Relaxed structures: Fm-3m Pd(100) on Ia-3 La2O3(110)

12 cells of Pd(100) on 1 of La2O3(110), with [05-1] along [1-1-1]; the film is strained by +2.8% and −3.0% in the plane and +0.3% along its normal. The learned potential PET-MAD placed the film on the substrate, for up to three pairs of terminations. DFT then relaxed up to 6 Å on each side of the interface, with the rest of the substrate held and the rest of the film rigid, and the same atoms of each slab alone.

The interface (La40O60Pd72), relaxed in r2SCAN+rVV10:
172
Lattice="9.8162 0 0 -3.2721 9.2548 0 0 0 43.2" pbc="T T F"
La 4.711 0.272 6.629
O 4.1 2.507 6.64
O 0.89 4.561 6.572
O 7.115 6.402 6.772
La 4.948 6.988 6.833
La 1.665 2.4 6.86
O 2.652 7.501 6.852
La -1.365 4.477 7.019
O -0.659 2.122 7.11
O 2.568 0.045 7.184
La 1.816 5.771 8.349
O 5.628 8.332 8.515
O 5.627 0.937 8.602
O 4.325 5.663 8.556
La -1.796 7.83 8.639
La 4.753 3.272 8.736
O 7.13 3.611 8.831
O -0.551 5.779 8.832
La 8.031 1.32 8.946
O 2.262 3.368 8.88
O -0.788 9.168 10.43
O 2.236 6.903 10.495
La 4.723 7.082 10.527
La 4.898 0.006 10.733
O -0.532 2.456 10.653
La -1.616 4.638 10.733
O 7.094 6.813 10.783
La 1.826 2.185 10.944
O 4.312 2.358 10.943
O 7.343 0.053 11.026
La -1.45 7.966 12.485
O 7.095 3.458 12.555
O -0.551 5.642 12.645
O 4.314 5.945 12.57
La 8.367 1.421 12.713
La 1.822 6.048 12.713
O 2.231 3.675 12.781
O 0.895 0.901 12.87
La 4.722 3.602 12.941
O 0.895 8.362 12.856
O 4.167 9.246 14.416
La 7.994 4.759 14.488
O -2.488 7.166 14.506
O 4.056 2.019 14.627
La 1.636 2.314 14.717
La 4.908 6.941 14.717
O -0.784 2.609 14.806
O 2.488 6.716 14.927
La 1.822 9.123 14.945
O 5.649 4.636 15.017
La 8.367 1.025 16.492
O 2.377 3.726 16.563
O -0.895 5.52 16.578
O 1.041 0.953 16.652
La 4.722 3.207 16.72
La -1.823 7.834 16.72
O 0.551 8.241 16.788
O 5.993 1.169 16.878
La 1.45 5.916 16.949
O 5.503 7.937 16.863
O 5.76 4.558 18.424
O 8.775 2.271 18.513
La 1.45 2.446 18.496
O 2.721 7.071 18.634
La 4.908 0 18.724
La -1.636 4.627 18.724
O 3.823 2.184 18.814
O -2.231 6.984 18.935
O 0.784 4.697 19.024
La 5.095 6.809 18.952
La 5.104 3.346 20.488
O 1.035 1.356 20.613
O 0.55 8.093 20.579
O 5.995 1.015 20.683
La 8.365 1.438 20.737
La 1.825 6.048 20.732
O 5.503 8.31 20.74
O 7.447 3.778 20.893
O 4.151 5.523 20.871
La -1.844 8.256 20.918
La 4.716 0.116 22.521
O 4.019 2.543 22.47
O 0.943 4.676 22.542
O 7.362 6.678 22.626
La 4.907 6.937 22.744
La 1.601 2.328 22.795
O 2.501 7.255 22.817
O 9.02 2.213 22.916
O 2.394 0.04 23.01
La -1.435 4.554 23.042
O 5.777 8.656 24.013
La 1.837 5.713 24.533
O 5.582 0.942 24.635
La 4.712 3.222 24.607
La -1.9 7.981 24.579
O 7.072 3.533 24.704
O 4.311 5.569 24.652
La 7.919 1.233 24.76
O 2.285 3.341 24.892
O -0.561 6.011 24.87
Pd 4.713 5.464 26.747
Pd 5.104 1.049 26.76
Pd 2.815 2.671 26.837
Pd 6.973 3.797 26.803
Pd -1.263 5.97 26.866
Pd 1.328 0.501 27.082
Pd 0.812 4.36 27.098
Pd 2.45 6.767 27.142
Pd 6.321 7.546 27.096
Pd 0.238 8.21 27.076
Pd 9.066 2.108 27.152
Pd 4.101 8.946 27.162
Pd 4.923 3.263 28.665
Pd 3.333 1 28.907
Pd 7.04 1.743 28.902
Pd 2.792 4.75 28.918
Pd 6.555 5.514 28.866
Pd -1.099 4.034 28.999
Pd 0.555 6.293 29.021
Pd 4.384 7.042 29.041
Pd -1.621 7.835 29.014
Pd 2.178 8.67 29.037
Pd 9.273 0.165 29.059
Pd 1.127 2.478 29.057
Pd 1.396 0.556 30.93
Pd 5.201 1.362 30.898
Pd 8.982 2.091 30.936
Pd 3.062 2.878 30.899
Pd 6.797 3.62 30.879
Pd 0.852 4.397 30.94
Pd 4.657 5.125 30.897
Pd -1.364 5.917 30.934
Pd 2.474 6.688 30.934
Pd 6.281 7.456 30.925
Pd 0.292 8.269 30.92
Pd 4.093 9.041 30.933
Pd 9.286 0.156 32.865
Pd 3.287 0.927 32.865
Pd 7.104 1.698 32.865
Pd 1.106 2.47 32.865
Pd 4.923 3.241 32.865
Pd -1.076 4.012 32.865
Pd 2.742 4.783 32.865
Pd 6.559 5.555 32.865
Pd 0.56 6.326 32.865
Pd 4.378 7.097 32.865
Pd -1.621 7.868 32.865
Pd 2.196 8.64 32.865
Pd 1.38 0.542 34.8
Pd 5.197 1.313 34.8
Pd 9.014 2.084 34.8
Pd 3.015 2.856 34.8
Pd 6.833 3.627 34.8
Pd 0.834 4.398 34.8
Pd 4.652 5.169 34.8
Pd -1.347 5.941 34.8
Pd 2.47 6.712 34.8
Pd 6.288 7.483 34.8
Pd 0.289 8.254 34.8
Pd 4.106 9.025 34.8
Pd 9.288 0.156 36.722
Pd 3.289 0.928 36.722
Pd 7.106 1.699 36.722
Pd 1.107 2.47 36.722
Pd 4.925 3.241 36.722
Pd -1.074 4.012 36.722
Pd 2.743 4.784 36.722
Pd 6.561 5.555 36.722
Pd 0.562 6.326 36.722
Pd 4.379 7.097 36.722
Pd -1.619 7.869 36.722
Pd 2.198 8.64 36.722

The strained slab of Fm-3m Pd(100) alone (Pd72), relaxed in r2SCAN+rVV10:
72
Lattice="9.8162 0 0 -3.2721 9.2548 0 0 0 23.04" pbc="T T F"
Pd 1.367 0.555 6.699
Pd 5.183 1.326 6.694
Pd 8.999 2.095 6.696
Pd 3.002 2.869 6.697
Pd 6.817 3.638 6.694
Pd 0.818 4.411 6.696
Pd 4.636 5.182 6.696
Pd -1.361 5.955 6.699
Pd 2.454 6.723 6.697
Pd 6.276 7.5 6.699
Pd 0.274 8.269 6.7
Pd 4.091 9.037 6.697
Pd 9.271 0.169 8.622
Pd 3.275 0.942 8.623
Pd 7.09 1.711 8.619
Pd 1.092 2.483 8.62
Pd 4.909 3.254 8.619
Pd -1.092 4.024 8.619
Pd 2.726 4.797 8.619
Pd 6.545 5.567 8.619
Pd 0.545 6.339 8.622
Pd 4.363 7.109 8.619
Pd -1.635 7.882 8.625
Pd 2.182 8.653 8.619
Pd 1.362 0.554 10.556
Pd 5.18 1.326 10.554
Pd 8.996 2.095 10.554
Pd 2.999 2.869 10.556
Pd 6.815 3.638 10.555
Pd 0.816 4.409 10.555
Pd 4.633 5.179 10.555
Pd -1.366 5.95 10.556
Pd 2.453 6.722 10.554
Pd 6.268 7.493 10.556
Pd 0.273 8.267 10.556
Pd 4.088 9.036 10.554
Pd 9.269 0.167 12.489
Pd 3.27 0.938 12.489
Pd 7.087 1.709 12.489
Pd 1.089 2.481 12.489
Pd 4.906 3.252 12.489
Pd -1.093 4.023 12.489
Pd 2.725 4.794 12.489
Pd 6.542 5.565 12.489
Pd 0.543 6.337 12.489
Pd 4.361 7.108 12.489
Pd -1.638 7.879 12.489
Pd 2.179 8.65 12.489
Pd 1.362 0.553 14.424
Pd 5.18 1.324 14.424
Pd 8.997 2.095 14.424
Pd 2.998 2.866 14.424
Pd 6.816 3.638 14.424
Pd 0.817 4.409 14.424
Pd 4.634 5.18 14.424
Pd -1.364 5.951 14.424
Pd 2.453 6.723 14.424
Pd 6.27 7.494 14.424
Pd 0.272 8.265 14.424
Pd 4.089 9.036 14.424
Pd 9.27 0.167 16.346
Pd 3.272 0.938 16.346
Pd 7.089 1.71 16.346
Pd 1.09 2.481 16.346
Pd 4.908 3.252 16.346
Pd -1.091 4.023 16.346
Pd 2.726 4.794 16.346
Pd 6.544 5.566 16.346
Pd 0.545 6.337 16.346
Pd 4.362 7.108 16.346
Pd -1.637 7.879 16.346
Pd 2.181 8.651 16.346

The interface (La40O60Pd72), relaxed in r2SCAN+rVV10:
172
Lattice="9.8162 0 0 -3.2721 9.2548 0 0 0 43.2" pbc="T T F"
O 5.573 0.933 6.635
La 1.867 5.608 6.584
O 5.866 8.563 6.681
La 4.71 3.201 6.824
O 4.21 5.542 6.767
La -1.835 7.83 6.792
O -0.43 5.976 6.875
La 7.859 1.274 6.987
O 2.182 3.456 6.988
O 6.941 3.511 7.082
O -0.828 9.176 8.3
La 4.751 7.072 8.382
O 2.235 6.875 8.465
O -0.577 2.401 8.61
La -1.573 4.601 8.605
O 7.155 6.83 8.705
La 1.604 9.248 8.656
La 1.767 2.192 8.918
O 4.268 2.349 8.937
O 7.274 0.117 8.952
O 7.106 3.474 10.528
O 4.337 5.976 10.518
La -1.453 7.955 10.496
O -0.543 5.659 10.638
La 8.341 1.429 10.694
La 1.822 6.041 10.695
O 0.886 0.883 10.845
O 2.224 3.686 10.767
O 0.866 8.359 10.83
La 4.739 3.617 10.903
La 7.994 4.759 12.447
O 4.167 9.246 12.375
O -2.488 7.166 12.464
O 4.056 2.019 12.585
La 1.636 2.314 12.675
La 4.908 6.941 12.675
O -0.784 2.609 12.765
O 2.488 6.716 12.886
La 1.822 9.123 12.903
O 5.649 4.636 12.975
La 8.367 1.025 14.45
O 2.377 3.726 14.521
O -0.895 5.52 14.536
O 1.041 0.953 14.611
La 4.722 3.207 14.679
La -1.823 7.834 14.679
O 0.551 8.241 14.747
O 5.993 1.169 14.836
O 5.503 7.937 14.822
La 1.45 5.916 14.907
O 5.76 4.558 16.382
O 8.775 2.271 16.472
La 1.45 2.446 16.454
O 2.721 7.071 16.593
La 4.908 0 16.683
La -1.636 4.627 16.683
O 3.823 2.184 16.772
La 5.095 6.809 16.911
O -2.231 6.984 16.893
O 0.784 4.697 16.983
O 1.041 1.318 18.543
La 5.095 3.339 18.458
O 0.551 8.085 18.529
O 5.993 1.014 18.618
La 8.367 1.421 18.686
La 1.822 6.048 18.686
O 7.439 3.735 18.829
O 4.167 5.529 18.844
O 5.503 8.302 18.754
La -1.823 8.23 18.915
La 4.71 0.138 20.448
O 0.913 4.621 20.391
O 4.069 2.551 20.486
O 7.311 6.637 20.6
La 1.649 2.299 20.682
La 4.905 6.959 20.692
O 2.482 7.247 20.804
O 9.048 2.079 20.925
La -1.424 4.504 20.875
O -0.912 9.242 20.922
O 5.701 0.931 22.501
La 1.851 5.671 22.504
O 4.33 5.597 22.623
O 5.628 8.332 22.605
La 4.774 3.251 22.701
La -1.839 7.854 22.721
O 2.26 3.351 22.811
O 7.156 3.648 22.77
O -0.522 5.825 22.819
La 8.021 1.292 23.009
O 2.536 0.2 23.942
O 2.24 6.9 24.539
La 4.739 7.063 24.502
La 1.562 9.214 24.495
La -1.54 4.671 24.568
O -0.537 2.494 24.668
La 1.863 2.19 24.77
O 4.338 2.33 24.826
O 7.125 6.721 24.799
O 7.228 0.01 24.871
Pd 1.924 6.998 26.673
Pd 4.778 2.079 26.828
Pd 8.615 2.588 26.784
Pd -1.835 6.662 26.803
Pd 6.96 0.414 26.873
Pd 6.407 4.247 26.977
Pd 0.314 4.916 26.987
Pd -0.148 8.834 26.99
Pd 2.58 3.553 27.131
Pd 4.224 5.728 27.069
Pd 5.82 8.112 27.104
Pd 0.914 1.034 27.16
Pd 6.662 2.267 28.842
Pd 0.093 6.905 28.849
Pd 1.77 9.233 28.8
Pd 2.889 1.528 28.941
Pd -1.543 4.589 28.885
Pd 3.871 7.687 28.913
Pd 8.796 0.751 28.999
Pd 0.625 3.047 28.967
Pd 4.509 3.831 29
Pd 2.272 5.429 28.98
Pd 6.127 6.152 28.961
Pd -2.06 8.42 29.017
Pd 6.894 0.35 30.865
Pd 0.941 1.135 30.897
Pd 4.759 1.896 30.878
Pd 8.546 2.667 30.89
Pd 2.562 3.447 30.89
Pd 6.397 4.214 30.881
Pd 0.367 4.993 30.867
Pd 4.199 5.774 30.9
Pd -1.791 6.522 30.898
Pd 2.003 7.317 30.876
Pd 5.817 8.065 30.901
Pd -0.134 8.847 30.86
Pd 8.834 0.746 32.828
Pd 2.835 1.517 32.828
Pd 6.652 2.289 32.828
Pd 0.654 3.06 32.828
Pd 4.471 3.831 32.828
Pd -1.528 4.602 32.828
Pd 2.29 5.373 32.828
Pd 6.107 6.145 32.828
Pd 0.108 6.916 32.828
Pd 3.926 7.687 32.828
Pd -2.073 8.459 32.828
Pd 1.744 9.23 32.828
Pd 6.926 0.361 34.763
Pd 0.927 1.132 34.763
Pd 4.745 1.903 34.763
Pd 8.562 2.675 34.763
Pd 2.563 3.446 34.763
Pd 6.381 4.217 34.763
Pd 0.382 4.988 34.763
Pd 4.199 5.76 34.763
Pd -1.799 6.531 34.763
Pd 2.018 7.302 34.763
Pd 5.835 8.073 34.763
Pd -0.163 8.844 34.763
Pd 8.835 0.746 36.685
Pd 2.837 1.518 36.685
Pd 6.654 2.289 36.685
Pd 0.655 3.06 36.685
Pd 4.473 3.831 36.685
Pd -1.526 4.603 36.685
Pd 2.291 5.374 36.685
Pd 6.109 6.145 36.685
Pd 0.11 6.916 36.685
Pd 3.927 7.688 36.685
Pd -2.072 8.459 36.685
Pd 1.746 9.23 36.685
